Relaxed crystal structures

RbNbF6 (R-3), relaxed in r2SCAN0:
{"group": "R-3", "cell": {"a": 7.587, "c": 7.728}, "sites": [["Rb", "3a", 0, 0, 0], ["Nb", "3b", 0, 0, 0.5], ["F", "18f", 0.0594, 0.224, 0.6444]]}

RbPF6 (R-3), relaxed in r2SCAN0:
{"group": "R-3", "cell": {"a": 7.272, "c": 7.347}, "sites": [["Rb", "3a", 0, 0, 0], ["P", "3b", 0, 0, 0.5], ["F", "18f", 0.0619, 0.2021, 0.6265]]}

RbBF4 (I41/amd), relaxed in r2SCAN0:
{"group": "I4_1/amd", "origin": 2, "cell": {"a": 5.145, "c": 13.282}, "sites": [["Rb", "4a", 0, 0.75, 0.125], ["B", "4b", 0, 0.25, 0.375], ["F", "16h", 0, 0.0281, 0.3151]]}

NaBF4 (I41/a), relaxed in r2SCAN0:
{"group": "I4_1/a", "origin": 2, "cell": {"a": 4.722, "c": 11.31}, "sites": [["Na", "4b", 0, 0.25, 0.625], ["B", "4a", 0, 0.25, 0.125], ["F", "16f", 0.1042, 0.0289, 0.194]]}

RbBe2F5 (P321), relaxed in r2SCAN0:
{"group": "P321", "cell": {"a": 4.626, "c": 6.147}, "sites": [["Rb", "1b", 0, 0, 0.5], ["Be", "2d", "1/3", "2/3", 0.093], ["F", "2d", "1/3", "2/3", 0.3341], ["F", "3e", 0.3775, 0, 0]]}

RbB2F7 (C2), relaxed in r2SCAN0:
{"group": "C2", "cell": {"a": 10.041, "b": 4.949, "c": 7.402, "beta": 120.67}, "sites": [["Rb", "2b", 0, 0.441, 0.5], ["B", "4c", 0.0979, 1.0008, 0.2153], ["F", "2a", 0, 0.1368, 0], ["F", "4c", 0.9951, 0.9229, 0.2735], ["F", "4c", 0.1926, 0.2028, 0.3392], ["F", "4c", 0.1741, 0.7959, 0.1874]]}

RbB2F7 (Imm2), relaxed in r2SCAN0:
{"group": "Imm2", "cell": {"a": 7.269, "b": 5.313, "c": 8.75}, "sites": [["Rb", "2a", 0, 0, 0.6145], ["B", "4c", 0.1917, 0, -0.0078], ["F", "2a", 0, 0, 0.0671], ["F", "4c", 0.3086, 0, 0.1128], ["F", "8e", 0.2007, 0.2128, 0.9073]]}

RbB2F7 (Cm), relaxed in r2SCAN0:
{"group": "Cm", "cell": {"a": 8.478, "b": 5.811, "c": 6.98, "beta": 112.3}, "sites": [["Rb", "2a", 0.506, 0, 0.508], ["B", "2a", 0.0562, 0, 0.2517], ["B", "2a", 0.944, 0, 0.822], ["F", "2a", 0.9223, 0, 0.0344], ["F", "2a", -0.0341, 0, 0.3766], ["F", "4b", 0.1497, 0.1952, 0.2717], ["F", "2a", 0.1119, 0, 0.8649], ["F", "4b", 0.861, 0.1944, 0.7282]]}

RbB2F7 (C2), relaxed in r2SCAN0:
{"group": "C2", "cell": {"a": 9.216, "b": 10.091, "c": 5.036, "beta": 125.27}, "sites": [["Rb", "2a", 0, 0.513, 0], ["B", "4c", 0.1816, -0.1291, 0.2335], ["F", "2a", 0, -0.0628, 0], ["F", "4c", 0.2996, -0.0389, 0.2602], ["F", "4c", 0.1771, 0.756, 0.0902], ["F", "4c", 0.1986, 0.8545, 0.5172]]}
